Relaxed crystal structures

Mo2O3F (P21), relaxed in r2SCAN:
{"group": "P2_1", "cell": {"a": 5.663, "b": 4.975, "c": 5.701, "beta": 119.94}, "sites": [["Mo", "2a", 0.2286, 0.999, 0.7685], ["Mo", "2a", 0.7884, -0.008, 0.758], ["O", "2a", 0.1113, 0.2136, 0.9849], ["O", "2a", 0.8913, 0.7832, 0.524], ["O", "2a", 0.3908, 0.6924, 0.0558], ["F", "2a", 0.6061, 0.2978, 0.4524]]}

Mo4O7F (P1), relaxed in r2SCAN:
{"group": "P1", "cell": {"a": 5.593, "b": 4.919, "c": 5.676, "alpha": 90.74, "beta": 120.32, "gamma": 90.56}, "sites": [["Mo", "1a", 0.226, 0.992, 0.017], ["Mo", "1a", 0.7771, -0.015, 1.0066], ["Mo", "1a", 0.7702, 0.4958, 0.4832], ["Mo", "1a", 0.2172, 0.5092, 0.5126], ["O", "1a", 0.113, 0.2175, 0.2401], ["O", "1a", 0.8847, 0.7716, 0.7733], ["O", "1a", 0.8904, 0.7168, 0.2752], ["O", "1a", 0.0999, 0.2787, 0.7287], ["O", "1a", 0.3908, 0.6965, 0.3046], ["O", "1a", 0.6074, 0.1982, 0.2011], ["O", "1a", 0.3894, 0.7964, 0.8047], ["F", "1a", 0.6048, 0.2958, 0.7064]]}

Mo2O3N (P21), relaxed in r2SCAN:
{"group": "P2_1", "cell": {"a": 5.759, "b": 4.795, "c": 5.629, "beta": 121.45}, "sites": [["Mo", "2a", 0.2363, 0.99, 0.773], ["Mo", "2a", 0.7797, 0.0085, 0.7386], ["N", "2a", 0.1213, 0.2201, 0.9723], ["O", "2a", 0.8968, 0.7772, 0.5328], ["O", "2a", 0.3994, 0.699, 0.0528], ["O", "2a", 0.6005, 0.3032, 0.4535]]}

Mo6O3Br8 (Pm-3m), relaxed in r2SCAN:
{"group": "Pm-3m", "cell": {"a": 7.656}, "sites": [["Mo", "6e", 0.2486, 0, 0], ["Br", "8g", 0.2446, 0.2446, 0.2446], ["O", "3d", 0.5, 0, 0]]}

Mo8O15N (P1), relaxed in r2SCAN:
{"group": "P1", "cell": {"a": 5.614, "b": 9.712, "c": 5.634, "alpha": 90.13, "beta": 120.9, "gamma": 89.84}, "sites": [["Mo", "1a", 0.232, 0.996, 0.018], ["Mo", "1a", 0.2357, 0.4942, 0.0152], ["Mo", "1a", 0.7737, 0.0051, 0.9808], ["Mo", "1a", 0.7721, 0.5034, 0.981], ["Mo", "1a", 0.7705, 0.2446, 0.4802], ["Mo", "1a", 0.7733, 0.7454, 0.4818], ["Mo", "1a", 0.2266, 0.2473, 0.5034], ["Mo", "1a", 0.2333, 0.7541, 0.5161], ["N", "1a", 0.1145, 0.1079, 0.2282], ["O", "1a", 0.1157, 0.6077, 0.2313], ["O", "1a", 0.8939, 0.3893, 0.7659], ["O", "1a", 0.8915, 0.8906, 0.7654], ["O", "1a", 0.8908, 0.3584, 0.2667], ["O", "1a", 0.8891, 0.8569, 0.2633], ["O", "1a", 0.1125, 0.1387, 0.7278], ["O", "1a", 0.1141, 0.6402, 0.7307], ["O", "1a", 0.3961, 0.3489, 0.2967], ["O", "1a", 0.3955, 0.8458, 0.2962], ["O", "1a", 0.6131, 0.1514, 0.6996], ["O", "1a", 0.6125, 0.6503, 0.6979], ["O", "1a", 0.6104, 0.098, 0.1994], ["O", "1a", 0.6125, 0.5977, 0.1984], ["O", "1a", 0.4017, 0.4036, 0.803], ["O", "1a", 0.3926, 0.8986, 0.7915]]}

GaMo4O6 (P4/mbm), relaxed in r2SCAN:
{"group": "P4/mbm", "cell": {"a": 9.606, "c": 2.817}, "sites": [["Mo", "4g", 0.6016, 0.1016, 0], ["Mo", "4h", 0.1426, 0.6426, 0.5], ["O", "4h", 0.7073, 0.2073, 0.5], ["O", "8i", 0.4561, 0.2616, 0], ["Ga", "2a", 0, 0, 0]]}

MoO2 (I41/a), relaxed in r2SCAN:
{"group": "I4_1/a", "origin": 2, "cell": {"a": 9.723, "c": 5.565}, "sites": [["Mo", "16f", 0.0036, 0.0074, 0.278], ["O", "16f", 0.0988, 0.3988, 0.9929], ["O", "16f", 0.1143, 0.3882, 0.5065]]}

Mo8O15N (P1), relaxed in PBEsol:
{"group": "P1", "cell": {"a": 5.587, "b": 9.683, "c": 5.613, "alpha": 90.11, "beta": 120.73, "gamma": 89.85}, "sites": [["Mo", "1a", 0.232, 0.996, 0.018], ["Mo", "1a", 0.2354, 0.4945, 0.0156], ["Mo", "1a", 0.7713, 0.0041, 0.9839], ["Mo", "1a", 0.77, 0.5026, 0.9842], ["Mo", "1a", 0.7674, 0.2448, 0.4831], ["Mo", "1a", 0.7706, 0.7455, 0.4847], ["Mo", "1a", 0.2268, 0.2471, 0.505], ["Mo", "1a", 0.2336, 0.7532, 0.5165], ["N", "1a", 0.1134, 0.1079, 0.2282], ["O", "1a", 0.114, 0.6078, 0.2315], ["O", "1a", 0.8933, 0.3889, 0.7694], ["O", "1a", 0.891, 0.8899, 0.7689], ["O", "1a", 0.8899, 0.3583, 0.2698], ["O", "1a", 0.889, 0.857, 0.2672], ["O", "1a", 0.1102, 0.1382, 0.7274], ["O", "1a", 0.1123, 0.6396, 0.7306], ["O", "1a", 0.3955, 0.3488, 0.2991], ["O", "1a", 0.3952, 0.8461, 0.2983], ["O", "1a", 0.611, 0.1507, 0.7013], ["O", "1a", 0.6104, 0.6497, 0.6993], ["O", "1a", 0.6085, 0.0982, 0.2007], ["O", "1a", 0.6103, 0.5977, 0.1998], ["O", "1a", 0.4009, 0.4026, 0.8044], ["O", "1a", 0.3926, 0.898, 0.7936]]}

MoO2 (P21/c), relaxed in PBEsol:
{"group": "P2_1/c", "cell": {"a": 5.545, "b": 4.856, "c": 5.616, "beta": 120.62}, "sites": [["Mo", "4e", 0.2313, 0.9933, 0.0154], ["O", "4e", 0.1113, 0.2185, 0.2329], ["O", "4e", 0.3912, 0.6982, 0.2984]]}

MoO2 (Pnma), relaxed in r2SCAN:
{"group": "Pbnm", "cell": {"a": 4.739, "b": 9.414, "c": 2.917}, "sites": [["Mo", "4c", 0.0245, 0.114, 0.25], ["O", "4c", 0.3102, 0.2849, 0.25], ["O", "4c", 0.7236, 0.9551, 0.25]]}

MoO2 (P21/c), relaxed in r2SCAN:
{"group": "P2_1/c", "cell": {"a": 2.953, "b": 4.754, "c": 9.444, "beta": 92.84}, "sites": [["Mo", "4e", 0.2115, 0.0119, 0.1157], ["O", "4e", 0.2411, 0.2975, 0.2858], ["O", "4e", 0.296, 0.7366, 0.9556]]}

Mo8O15N (P1), relaxed in r2SCAN:
{"group": "P1", "cell": {"a": 7.431, "b": 7.415, "c": 5.633, "alpha": 67.19, "beta": 112.94, "gamma": 98.28}, "sites": [["Mo", "1a", 0.111, 0.881, 0.017], ["Mo", "1a", 0.6082, 0.3787, 0.011], ["Mo", "1a", 0.388, 0.6187, 0.9774], ["Mo", "1a", 0.8879, 0.12, 0.9776], ["Mo", "1a", 0.6303, 0.8608, 0.4792], ["Mo", "1a", 0.1265, 0.3603, 0.4767], ["Mo", "1a", 0.3595, 0.1359, 0.5019], ["Mo", "1a", 0.8677, 0.6392, 0.5124], ["N", "1a", 0.1622, 0.052, 0.2237], ["O", "1a", 0.6636, 0.5519, 0.2294], ["O", "1a", 0.8355, 0.9465, 0.7637], ["O", "1a", 0.3323, 0.4444, 0.7619], ["O", "1a", 0.8005, 0.9143, 0.2616], ["O", "1a", 0.2995, 0.4145, 0.2616], ["O", "1a", 0.1925, 0.0838, 0.7243], ["O", "1a", 0.6955, 0.585, 0.7288], ["O", "1a", 0.5444, 0.1517, 0.2955], ["O", "1a", 0.0415, 0.6504, 0.2917], ["O", "1a", 0.4571, 0.8448, 0.6981], ["O", "1a", 0.9524, 0.3477, 0.6936], ["O", "1a", 0.4027, 0.7929, 0.1967], ["O", "1a", 0.8996, 0.2947, 0.1958], ["O", "1a", 0.5959, 0.2068, 0.7994], ["O", "1a", 0.0983, 0.7022, 0.7882]]}

Mo8O15N (P-1), relaxed in r2SCAN:
{"group": "P-1", "cell": {"a": 7.435, "b": 7.412, "c": 11.265, "alpha": 67.22, "beta": 112.93, "gamma": 98.26}, "sites": [["Mo", "2i", 0.1102, 0.8805, 0.0101], ["Mo", "2i", 0.61, 0.3806, 0.0087], ["Mo", "2i", 0.39, 0.6207, 0.492], ["Mo", "2i", 0.8875, 0.1198, 0.4911], ["Mo", "2i", 0.6306, 0.8609, 0.2415], ["Mo", "2i", 0.1272, 0.3618, 0.2406], ["Mo", "2i", 0.3586, 0.1357, 0.2521], ["Mo", "2i", 0.8684, 0.6404, 0.2585], ["N", "2i", 0.1635, 0.052, 0.1144], ["O", "2i", 0.666, 0.5542, 0.1172], ["O", "2i", 0.8356, 0.9467, 0.384], ["O", "2i", 0.3349, 0.4465, 0.3834], ["O", "2i", 0.8023, 0.9168, 0.1345], ["O", "2i", 0.3014, 0.4149, 0.1338], ["O", "2i", 0.1931, 0.0864, 0.3649], ["O", "2i", 0.6973, 0.5852, 0.3673], ["O", "2i", 0.5449, 0.1526, 0.1495], ["O", "2i", 0.0448, 0.6512, 0.1508], ["O", "2i", 0.4576, 0.8453, 0.3513], ["O", "2i", 0.9561, 0.3484, 0.3515], ["O", "2i", 0.4082, 0.7912, 0.1011], ["O", "2i", 0.8992, 0.2994, 0.1024], ["O", "2i", 0.6024, 0.2044, 0.4027], ["O", "2i", 0.0978, 0.7065, 0.3992]]}
